Relaxed structures from a DFT study of a Ga dangling bond (backed by two As and one O) near the interface of Al2O3 on cation-terminated In0.5Ga0.5As(001)

They can include metastable forms and reference structures, such as a clean host or a free molecule. Learned potentials proposed many of the starting structures, and made any amorphous part.

A reaction's end (Al58As48Ga28H4In28O99), relaxed in r2SCAN:
265
Lattice="11.849 0 0 0 11.7451 0 0.4268 0.5867 31.418" pbc="T T T"
In 6.504 5.654 0.025
In 0.431 0.131 0.061
Ga 9.12 3.168 0.106
O 7.882 10.605 0.121
Ga 2.722 3.236 0.309
In 11.426 6.667 0.287
In 6.154 0.105 0.446
Ga 2.928 9.233 0.889
Ga 8.97 9.292 0.857
As 4.414 4.711 1.553
As 7.682 1.832 1.67
As 10.289 4.741 1.665
As 1.581 7.492 1.827
As 7.544 7.478 1.76
As 1.648 1.653 1.871
As 10.554 10.78 1.901
As 4.457 10.679 2.026
In 5.964 3.271 3.116
Ga 9.038 0.378 3.238
In 0.056 3.242 3.151
Ga 3.125 6.082 3.193
Ga 8.907 6.094 3.254
In 6.019 8.985 3.293
In 0.106 9.124 3.329
Ga 3.017 0.363 3.422
As 7.656 10.556 4.642
As 4.481 1.81 4.742
As 10.323 1.851 4.734
As 7.557 4.645 4.714
As 1.71 4.651 4.651
As 4.355 7.602 4.733
As 10.321 7.586 4.689
As 1.708 10.552 4.813
In 0.117 6.14 6.134
Ga 8.982 9.089 6.144
In 6.054 0.254 6.152
In 11.912 0.324 6.176
Ga 3.064 3.234 6.175
Ga 8.945 3.239 6.208
In 6 6.153 6.178
Ga 3.051 9.083 6.242
As 1.694 1.768 7.641
As 10.349 4.696 7.634
As 7.607 7.642 7.627
As 10.329 10.559 7.625
As 7.611 1.738 7.661
As 4.409 4.69 7.655
As 1.674 7.608 7.66
As 4.441 10.562 7.653
Ga 3.058 0.289 9.095
Ga 8.982 0.271 9.111
In 6.013 3.221 9.117
In 11.934 3.22 9.118
Ga 3.05 6.148 9.108
Ga 8.989 6.174 9.08
In 6.015 9.088 9.131
In 11.914 9.091 9.105
As 10.351 1.73 10.586
As 4.413 1.753 10.576
As 1.67 4.716 10.576
As 7.629 4.714 10.557
As 4.425 7.586 10.582
As 10.344 7.602 10.587
As 1.668 10.57 10.551
As 7.623 10.552 10.586
In 6.056 0.319 12.038
Ga 3.037 3.243 12.002
Ga 8.997 3.247 12.013
Ga 3.01 9.058 11.972
Ga 8.968 9.056 12.038
In 11.943 0.266 12.081
In 6.053 6.157 12.082
In 11.944 6.159 12.097
As 4.401 10.519 13.36
As 1.663 1.835 13.487
As 7.639 1.832 13.495
As 4.42 4.668 13.491
As 10.32 10.498 13.505
As 10.365 4.654 13.555
As 7.659 7.603 13.584
As 1.673 7.665 13.556
Ga 3.081 0.288 14.746
Ga 9 0.311 14.892
Ga 3.062 6.139 14.932
In 5.993 9.155 14.899
In 5.976 3.21 15.013
In 11.941 3.23 15.111
Ga 9.023 6.081 15.068
In 11.814 9.008 15.073
As 1.617 10.72 16.207
As 4.508 1.482 16.329
As 7.471 10.782 16.305
As 4.505 7.578 16.381
As 10.381 1.593 16.5
As 7.652 4.558 16.53
As 1.781 4.727 16.486
As 10.386 7.451 16.684
Ga 2.909 9.072 17.404
Ga 8.77 9.132 17.497
Ga 3.085 2.924 17.62
In 6.427 6.463 17.791
In 0.44 0.496 18.023
Ga 8.892 2.838 18
O 1.537 8.019 18.146
In 6.099 0.41 18.277
In 0.504 6.204 18.299
O 7.389 8.183 18.386
O 1.641 2.135 18.578
O 7.874 1.507 18.916
O 4.356 3.347 18.934
H 9.659 3.727 19.014
O 2.827 10.04 19.084
O 8.767 10.183 19.122
O 3.4 6.042 19.506
O 4.351 0.716 19.588
Al 1.371 9.002 19.582
O 5.744 10.265 19.669
O 0.769 4.638 19.754
Al 4.606 4.853 19.778
O 6.095 5.848 19.786
Al 7.24 9.317 19.756
O 11.517 9.345 19.827
O 11.694 11.77 19.957
Al 1.186 2.968 20.064
Al 10.217 10.657 20.125
Al 4.061 10.803 20.138
O 11.82 6.971 20.464
Al 4.408 2.26 20.565
Al 8.051 1.482 20.736
O 11.499 2.513 20.804
O 6.31 2.21 20.884
O 2.29 8.335 20.942
Al 3.137 6.835 20.99
O 9.612 0.503 21.109
O 2.636 2.944 21.084
Al 0.509 5.527 21.236
O 7.229 8.225 21.189
Al 11.033 8.352 21.329
O 4.794 4.036 21.365
Al 6.236 6.727 21.355
O 9.621 9.559 21.416
O 8.604 3.106 21.487
Al 11.457 0.86 21.631
O 3.223 10.63 21.794
Al 10.333 3.295 21.928
Al 6.745 3.691 21.896
O 7.381 11.925 21.899
O 2.168 5.678 21.988
O 4.591 6.953 21.985
O 4.345 1.207 22.157
O 11.012 4.915 22.218
O 6.976 5.441 22.337
O 1.285 0.93 22.376
Al 3.114 4.091 22.433
O 9.923 7.396 22.46
Al 8.523 8.562 22.49
O 0.361 9.06 22.517
Al 2.179 9.265 22.462
Al 6.026 1.092 22.594
Al 9.007 11.493 22.8
Al 2.913 12.123 22.804
O 10.889 11.45 23.032
O 11.048 2.317 23.231
O 6.561 2.698 23.347
Al 10.333 6.032 23.467
O 1.638 3.754 23.596
O 2.899 8.108 23.624
O 4.195 4.773 23.687
O 8.564 9.964 23.67
Al 1.083 2.062 23.784
Al 3.828 6.575 23.785
O 7.625 7.675 23.819
Al 11.827 10.229 23.817
O 8.862 1.174 23.939
Al 7.372 5.963 24.01
O 1.809 10.339 24.065
O 9.017 5.152 24.21
O 2.836 1.306 24.34
O 11.789 6.368 24.433
O 6.206 12.196 24.352
Al 7.355 1.778 24.602
Al 1.21 5.106 24.715
O 5.265 6.788 24.782
Al 10.349 1.667 24.879
Al 8.181 8.929 25.093
Al 2.419 8.987 25.089
O 12.127 1.44 25.22
Al 5.081 4.758 25.247
O 6.856 4.81 25.24
O 2.651 5.945 25.244
O 11.034 9.55 25.232
O 6.362 9.507 25.4
O 9.488 7.545 25.55
Al 8.585 4.136 25.702
Al 11.423 7.772 25.7
O 10.28 3.346 25.764
Al 6.095 11.205 25.823
Al 3.734 1.479 25.866
O 4.658 3.069 25.933
Al 5.393 8.132 25.949
O 7.86 2.526 26.069
O 1.259 8.325 26.215
O 3.731 8.77 26.214
O 9.771 12.233 26.249
O 1.07 4.304 26.303
O 4.59 11.794 26.498
O 8.597 9.68 26.693
Al 10.292 10.5 26.696
Al 0.766 1.048 26.836
O 4.539 5.376 26.942
Al 2.649 5.117 26.98
O 2.425 1.501 27.103
Al 11.448 3.667 27.086
Al 9.413 6.643 27.061
O 11.18 6.574 27.054
O 12.106 11.179 27.069
O 6.502 7.476 27.193
O 6.97 12.052 27.158
Al 8.485 1.256 27.343
O 8.805 5.017 27.25
Al 2.59 8.156 27.604
Al 4.941 3.627 27.682
O 11.576 2.072 27.861
O 1.966 6.46 27.994
Al 7.619 8.817 28.038
O 3.146 3.802 28.222
O 10.815 9.457 28.213
Al 5.497 6.302 28.315
Al 5.452 12.038 28.334
O 4.937 2.05 28.41
O 6.344 4.568 28.431
O 6.07 9.837 28.43
O 8.896 2.645 28.537
Al 12.142 6.211 28.456
O 8.88 7.453 28.463
O 4.132 7.736 28.462
Al 12.182 10.446 28.641
Al 3.121 1.899 28.748
Al 8.072 4.204 28.713
O 11.801 4.495 28.686
O 1.922 9.549 28.719
O 9.239 12.026 28.788
O 3.732 11.874 29.124
Al 10.515 1.461 29.204
H 3.635 4.803 29.292
Al 5.23 8.686 29.44
Al 9.988 8.475 29.457
O 8.421 9.485 29.523
O 4.192 5.541 29.72
O 11.456 7.19 29.685
O 11.709 11.797 29.731
H 3.578 6.291 29.76
O 6.235 7.251 29.784
Al 3.006 10.482 29.784
Al 8.08 11.153 29.778
O 6.548 12.067 29.824
O 1.744 2.093 29.892
Al 0.685 3.516 30.014
O 8.349 4.753 30.428
O 10.916 2.697 30.572
O 4.202 9.448 30.622
H 4.157 3.019 30.826
O 1.596 4.603 31.037
O 10.455 8.833 31.174
O 2.131 10.809 31.271

A reaction's end (Al58As48Ga28H4In28O99), relaxed in r2SCAN:
265
Lattice="11.849 0 0 0 11.7451 0 0.4268 0.5867 31.418" pbc="T T T"
In 6.452 5.582 0.023
In 0.484 0.144 0.053
H 4.237 1.436 0.087
Ga 9.077 3.133 0.132
O 7.932 10.589 0.116
In 11.468 6.481 0.251
Ga 2.547 3.743 0.367
In 6.174 0.015 0.479
Ga 9.014 9.254 0.842
Ga 2.921 9.165 0.866
As 1.735 1.769 1.747
As 7.654 1.79 1.69
As 10.225 4.705 1.712
As 4.438 4.8 1.711
As 7.531 7.468 1.735
As 1.563 7.45 1.831
As 10.579 10.787 1.88
As 4.443 10.615 2.026
In 0.059 3.22 3.139
Ga 9.054 0.365 3.236
In 5.978 3.249 3.169
Ga 8.874 6.103 3.262
Ga 3.11 6.153 3.3
In 6.029 8.957 3.301
In 0.104 9.114 3.309
Ga 3.033 0.399 3.358
As 7.66 10.548 4.638
As 10.336 1.838 4.735
As 1.691 4.646 4.668
As 7.556 4.652 4.743
As 10.314 7.588 4.685
As 4.471 1.795 4.756
As 4.371 7.64 4.803
As 1.71 10.58 4.765
In 0.103 6.146 6.142
Ga 8.983 9.088 6.146
In 6.061 0.244 6.154
In 11.919 0.311 6.175
Ga 3.05 3.23 6.184
Ga 8.961 3.243 6.21
In 5.996 6.145 6.215
Ga 3.046 9.138 6.249
As 1.688 1.762 7.65
As 10.349 4.701 7.648
As 1.67 7.629 7.65
As 7.611 7.645 7.64
As 10.329 10.557 7.628
As 7.616 1.74 7.656
As 4.396 4.68 7.669
As 4.443 10.581 7.674
Ga 3.056 0.3 9.113
Ga 8.982 0.272 9.111
In 6.014 3.216 9.12
In 11.933 3.22 9.126
Ga 3.04 6.16 9.104
Ga 8.986 6.176 9.093
In 6.013 9.088 9.139
In 11.91 9.091 9.111
As 10.347 1.731 10.591
As 4.413 1.76 10.589
As 1.667 4.724 10.577
As 7.625 4.714 10.562
As 4.419 7.587 10.584
As 10.342 7.604 10.596
As 1.664 10.572 10.556
As 7.622 10.555 10.589
In 6.054 0.319 12.044
Ga 8.993 3.247 12.018
Ga 3.035 3.253 12.007
Ga 3.006 9.059 11.975
Ga 8.964 9.059 12.042
In 11.939 0.268 12.086
In 6.048 6.158 12.085
In 11.941 6.16 12.103
As 4.398 10.519 13.363
As 1.659 1.839 13.488
As 7.636 1.833 13.5
As 4.416 4.673 13.498
As 10.316 10.501 13.51
As 10.361 4.655 13.559
As 7.654 7.604 13.586
As 1.671 7.667 13.56
Ga 3.076 0.29 14.745
Ga 8.996 0.313 14.895
Ga 3.057 6.142 14.938
In 5.988 9.155 14.902
In 5.972 3.211 15.016
In 11.936 3.231 15.115
Ga 9.019 6.081 15.07
In 11.809 9.009 15.076
As 1.614 10.721 16.206
As 4.503 1.481 16.329
As 7.467 10.782 16.305
As 4.501 7.579 16.386
As 10.375 1.595 16.503
As 7.649 4.557 16.532
As 1.777 4.728 16.488
As 10.382 7.451 16.686
Ga 2.904 9.073 17.406
Ga 8.765 9.131 17.496
Ga 3.081 2.925 17.619
In 6.424 6.461 17.792
In 0.435 0.495 18.022
Ga 8.886 2.837 18.005
O 1.531 8.02 18.146
In 6.094 0.408 18.276
In 0.5 6.204 18.302
O 7.387 8.181 18.386
O 1.633 2.137 18.574
O 7.865 1.507 18.92
O 4.354 3.345 18.932
H 9.651 3.727 19.02
O 2.822 10.04 19.085
O 8.761 10.183 19.12
O 3.391 6.036 19.503
O 4.347 0.714 19.589
Al 1.366 9 19.585
O 5.74 10.263 19.667
O 0.756 4.639 19.757
Al 4.601 4.851 19.776
O 6.091 5.844 19.786
Al 7.235 9.315 19.755
O 11.513 9.348 19.827
O 11.683 11.774 19.954
Al 1.177 2.969 20.06
Al 10.211 10.659 20.123
Al 4.057 10.8 20.137
O 11.817 6.974 20.466
Al 4.402 2.257 20.564
Al 8.039 1.483 20.74
O 11.491 2.515 20.801
O 6.301 2.212 20.89
O 2.289 8.331 20.942
Al 3.128 6.827 20.988
O 9.602 0.505 21.11
O 2.629 2.939 21.075
Al 0.494 5.527 21.241
O 7.222 8.225 21.189
Al 11.03 8.356 21.33
O 4.783 4.035 21.363
Al 6.231 6.725 21.354
O 9.616 9.565 21.415
O 8.593 3.108 21.491
Al 11.449 0.862 21.63
O 3.222 10.625 21.792
Al 10.324 3.296 21.926
Al 6.738 3.696 21.9
O 7.37 11.927 21.907
O 2.159 5.673 21.987
O 4.583 6.939 21.98
O 4.335 1.207 22.16
O 10.993 4.917 22.221
O 6.961 5.446 22.349
O 1.28 0.928 22.372
Al 3.105 4.084 22.423
O 9.916 7.401 22.452
Al 8.518 8.566 22.49
O 0.364 9.062 22.516
Al 2.183 9.257 22.464
Al 6.014 1.092 22.601
Al 9.005 11.492 22.797
Al 2.904 12.114 22.803
O 10.887 11.451 23.031
O 11.04 2.313 23.224
O 6.548 2.701 23.351
Al 10.308 6.04 23.47
O 1.633 3.748 23.584
O 2.914 8.107 23.626
O 4.191 4.751 23.688
O 8.571 9.97 23.67
Al 1.074 2.06 23.777
Al 3.838 6.564 23.788
O 7.627 7.69 23.821
Al 11.832 10.231 23.815
O 8.853 1.172 23.937
Al 7.318 5.987 24.033
O 1.818 10.337 24.064
O 8.989 5.173 24.223
O 2.829 1.292 24.341
O 6.191 0.46 24.372
O 11.784 6.375 24.412
Al 7.349 1.781 24.601
Al 1.201 5.112 24.692
O 5.304 6.8 24.736
Al 10.34 1.661 24.872
Al 8.195 8.937 25.095
Al 2.432 8.985 25.092
O 12.118 1.432 25.209
Al 5.082 4.659 25.227
O 6.843 4.785 25.238
O 2.65 5.942 25.223
O 11.043 9.551 25.23
O 6.375 9.536 25.392
O 9.494 7.558 25.54
Al 8.575 4.132 25.696
Al 11.432 7.772 25.688
O 10.266 3.336 25.752
Al 3.724 1.454 25.864
O 4.679 3.011 25.943
Al 5.42 8.147 25.902
Al 6.099 11.218 25.85
O 7.855 2.515 26.071
O 1.273 8.313 26.206
O 3.754 8.756 26.215
O 1.046 4.308 26.271
O 9.773 12.227 26.252
O 4.595 11.8 26.539
O 8.612 9.687 26.697
Al 10.306 10.493 26.703
Al 0.75 1.032 26.822
O 4.557 5.351 26.894
Al 2.639 5.115 26.956
Al 9.409 6.643 27.044
O 11.173 6.57 27.029
O 2.409 1.465 27.096
Al 11.441 3.657 27.064
O 6.594 7.457 27.086
O 12.113 11.16 27.058
O 8.796 5.017 27.245
O 6.965 12.048 27.203
Al 8.491 1.252 27.349
Al 2.624 8.094 27.596
Al 4.908 3.643 27.7
O 11.577 2.065 27.852
O 1.95 6.437 27.964
Al 7.65 8.813 28.038
O 3.107 3.783 28.109
Al 5.622 6.307 28.138
O 10.837 9.45 28.227
O 6.34 4.585 28.395
Al 12.135 6.199 28.425
O 4.187 7.555 28.401
O 6.074 9.7 28.44
Al 5.436 12.096 28.362
O 4.916 2.09 28.483
O 8.879 2.639 28.532
O 8.892 7.445 28.459
Al 12.224 10.422 28.628
Al 3.078 1.933 28.72
Al 8.067 4.197 28.707
O 11.763 4.489 28.658
O 1.971 9.52 28.694
O 9.262 12.02 28.796
O 3.711 11.897 29.138
Al 10.54 1.446 29.204
Al 5.208 8.553 29.43
Al 10.015 8.451 29.47
O 8.451 9.475 29.525
H 3.555 4.457 29.565
O 6.213 7.105 29.739
O 11.455 7.164 29.663
O 11.787 11.813 29.705
Al 3.034 10.466 29.769
Al 8.101 11.138 29.778
O 6.544 12.012 29.836
O 1.785 2.245 29.937
Al 0.602 3.576 30.043
O 4.096 4.568 30.377
O 8.313 4.713 30.439
O 10.888 2.688 30.573
O 4.191 9.373 30.587
H 4.954 2.439 30.949
O 1.278 4.811 31.11
O 10.485 8.768 31.19
O 2.157 10.795 31.258

A reaction's end (Al58As48Ga28H4In28O99), relaxed in r2SCAN:
265
Lattice="11.849 0 0 0 11.7451 0 0.4268 0.5867 31.418" pbc="T T T"
In 6.57 5.665 0.016
In 0.463 0.126 0.066
Ga 9.088 3.131 0.143
O 7.96 10.656 0.11
Ga 2.546 3.49 0.319
In 11.446 6.584 0.268
In 6.183 0.161 0.429
Ga 9.023 9.319 0.845
Ga 2.947 9.203 0.866
As 4.433 4.78 1.561
As 10.264 4.732 1.69
As 1.7 1.708 1.814
As 7.748 1.784 1.759
As 1.59 7.477 1.816
As 7.574 7.509 1.751
As 10.604 10.791 1.919
As 4.481 10.678 1.977
In 0.07 3.247 3.149
In 5.999 3.274 3.101
Ga 3.142 6.125 3.223
Ga 9.111 0.388 3.29
Ga 8.912 6.108 3.262
In 6.035 9.014 3.278
In 0.141 9.113 3.326
Ga 3.065 0.382 3.378
As 1.729 4.66 4.65
As 7.687 10.56 4.645
As 4.503 1.825 4.729
As 7.564 4.662 4.721
As 4.389 7.634 4.746
As 10.338 7.595 4.691
As 10.383 1.86 4.775
As 1.739 10.578 4.784
In 6.079 0.266 6.142
In 0.134 6.149 6.135
In 0.11 0.321 6.197
Ga 3.081 3.241 6.171
Ga 8.967 3.256 6.208
In 6.016 6.166 6.19
Ga 3.074 9.116 6.235
Ga 9 9.094 6.15
As 10.367 4.711 7.64
As 1.694 7.629 7.65
As 7.627 7.651 7.637
As 10.35 10.566 7.628
As 1.726 1.779 7.654
As 7.63 1.75 7.657
As 4.422 4.699 7.656
As 4.465 10.583 7.654
Ga 3.083 0.301 9.106
Ga 8.999 0.28 9.108
In 6.028 3.228 9.116
In 11.949 3.227 9.119
Ga 3.061 6.162 9.103
Ga 9.004 6.183 9.089
In 6.03 9.1 9.132
In 11.93 9.095 9.107
As 10.364 1.739 10.588
As 4.432 1.765 10.586
As 1.683 4.728 10.575
As 7.641 4.721 10.559
As 4.436 7.595 10.58
As 10.359 7.611 10.593
As 1.683 10.578 10.551
As 7.638 10.562 10.586
In 6.07 0.324 12.042
Ga 3.047 3.253 12.004
Ga 9.006 3.252 12.015
Ga 3.02 9.063 11.972
Ga 8.978 9.064 12.04
In 11.953 0.271 12.081
In 6.062 6.163 12.081
In 11.955 6.164 12.1
As 4.41 10.524 13.361
As 1.67 1.842 13.487
As 7.648 1.838 13.499
As 4.428 4.677 13.495
As 10.329 10.506 13.507
As 10.372 4.66 13.556
As 7.666 7.609 13.584
As 1.682 7.671 13.558
Ga 3.086 0.291 14.745
Ga 9.004 0.314 14.894
Ga 3.066 6.144 14.936
In 5.995 9.155 14.901
In 5.981 3.214 15.015
In 11.942 3.232 15.112
Ga 9.028 6.086 15.069
In 11.818 9.01 15.074
As 1.623 10.721 16.207
As 4.508 1.487 16.33
As 7.471 10.784 16.304
As 4.507 7.58 16.387
As 10.379 1.598 16.502
As 7.657 4.559 16.531
As 1.78 4.731 16.487
As 10.389 7.454 16.687
Ga 2.907 9.071 17.409
Ga 8.765 9.131 17.495
Ga 3.076 2.925 17.618
In 6.426 6.458 17.794
In 0.435 0.492 18.018
Ga 8.888 2.837 18.005
O 1.532 8.02 18.149
In 6.093 0.408 18.274
In 0.503 6.203 18.305
O 7.388 8.178 18.387
O 1.629 2.137 18.574
O 7.863 1.509 18.92
O 4.346 3.345 18.934
H 9.652 3.722 19.025
O 2.822 10.038 19.09
O 8.758 10.182 19.119
O 3.377 6.034 19.507
O 4.344 0.712 19.59
Al 1.366 9.001 19.587
O 5.739 10.262 19.669
O 0.743 4.634 19.759
Al 4.59 4.852 19.778
O 6.08 5.845 19.788
Al 7.234 9.312 19.756
O 11.513 9.345 19.831
O 11.678 11.771 19.951
Al 1.167 2.965 20.06
Al 10.208 10.652 20.121
Al 4.056 10.799 20.14
O 11.809 6.968 20.468
Al 4.393 2.259 20.561
Al 8.036 1.482 20.739
O 11.484 2.51 20.81
O 6.295 2.212 20.889
O 2.282 8.33 20.948
Al 3.116 6.823 20.994
O 9.598 0.5 21.11
O 2.617 2.936 21.078
Al 0.481 5.521 21.245
O 7.214 8.221 21.19
Al 11.025 8.348 21.332
O 4.772 4.034 21.365
Al 6.219 6.724 21.357
O 9.61 9.553 21.41
O 8.587 3.105 21.494
Al 11.444 0.853 21.626
O 3.216 10.623 21.799
Al 10.316 3.291 21.933
Al 6.731 3.696 21.9
O 7.365 11.928 21.904
O 2.146 5.667 21.991
O 4.571 6.933 21.984
O 4.326 1.211 22.157
O 10.981 4.913 22.228
O 1.27 0.925 22.375
Al 3.09 4.08 22.425
O 6.949 5.444 22.353
O 9.914 7.396 22.463
Al 8.514 8.559 22.488
O 0.355 9.055 22.52
Al 2.174 9.253 22.472
Al 6.007 1.096 22.59
Al 8.998 11.491 22.797
Al 2.897 12.117 22.797
O 10.881 11.445 23.03
O 11.03 2.315 23.237
O 6.537 2.702 23.351
Al 10.296 6.031 23.482
O 1.624 3.743 23.596
O 2.898 8.096 23.633
O 4.177 4.741 23.694
O 8.565 9.966 23.665
Al 1.059 2.057 23.781
Al 3.824 6.554 23.797
O 7.623 7.685 23.821
Al 11.819 10.222 23.818
O 8.846 1.169 23.936
Al 7.294 5.986 24.04
O 1.802 10.324 24.075
O 8.97 5.172 24.235
O 2.819 1.283 24.342
O 6.177 0.461 24.357
O 11.77 6.358 24.433
Al 7.341 1.777 24.595
Al 1.197 5.102 24.718
O 5.298 6.801 24.728
Al 10.328 1.664 24.882
Al 8.187 8.931 25.089
Al 2.411 8.97 25.099
O 12.109 1.437 25.221
Al 5.063 4.636 25.23
O 6.82 4.778 25.245
O 2.645 5.933 25.246
O 11.029 9.544 25.235
O 6.361 9.531 25.371
O 9.48 7.553 25.552
Al 8.555 4.131 25.709
Al 11.412 7.761 25.703
O 10.251 3.342 25.77
Al 6.092 11.213 25.824
Al 3.709 1.438 25.861
Al 5.404 8.15 25.889
O 4.667 2.991 25.959
O 7.842 2.511 26.066
O 1.254 8.3 26.217
O 3.736 8.742 26.221
O 9.762 12.229 26.25
O 1.048 4.289 26.296
O 4.587 11.785 26.531
O 8.592 9.69 26.689
Al 10.289 10.495 26.699
Al 0.745 1.03 26.831
O 4.55 5.337 26.892
Al 2.631 5.091 27.004
O 11.149 6.555 27.047
O 2.408 1.466 27.104
Al 11.432 3.65 27.078
Al 9.385 6.636 27.055
O 6.576 7.458 27.076
O 12.103 11.157 27.064
O 6.959 12.034 27.173
O 8.742 5.019 27.261
Al 8.473 1.254 27.35
Al 2.603 8.078 27.601
Al 4.883 3.641 27.706
O 11.558 2.054 27.86
O 1.925 6.427 27.982
Al 7.622 8.826 28.023
Al 5.61 6.315 28.125
O 3.129 3.769 28.164
O 10.812 9.445 28.216
Al 5.434 12.004 28.336
Al 12.11 6.192 28.449
O 4.166 7.531 28.411
O 6.015 9.704 28.383
O 4.961 2.073 28.512
O 8.813 2.634 28.544
O 6.286 4.593 28.465
O 8.863 7.454 28.459
Al 12.204 10.406 28.628
Al 3.066 1.938 28.737
Al 8.038 4.201 28.741
O 11.746 4.48 28.671
O 1.954 9.509 28.698
O 9.256 12.016 28.783
O 3.706 11.894 29.123
Al 10.548 1.411 29.221
Al 5.187 8.559 29.416
Al 9.985 8.461 29.464
O 8.406 9.475 29.524
O 6.197 7.115 29.736
O 11.424 7.167 29.677
O 11.758 11.776 29.72
Al 3.018 10.469 29.764
Al 8.107 11.144 29.79
O 6.528 11.935 29.808
O 1.729 2.167 29.918
H 5.684 2.393 29.902
Al 0.603 3.545 30.032
O 8.372 4.767 30.44
H 3.89 3.667 30.548
O 10.882 2.67 30.573
O 4.183 9.382 30.574
O 6.033 2.664 30.807
H 5.318 3.238 31.133
O 1.353 4.735 31.089
O 10.479 8.828 31.17
O 2.156 10.801 31.257
